Relaxed crystal structures

Co (Im-3m), relaxed in r2SCAN:
{"group": "Im-3m", "cell": {"a": 2.799}, "sites": [["Co", "2a", 0, 0, 0]]}
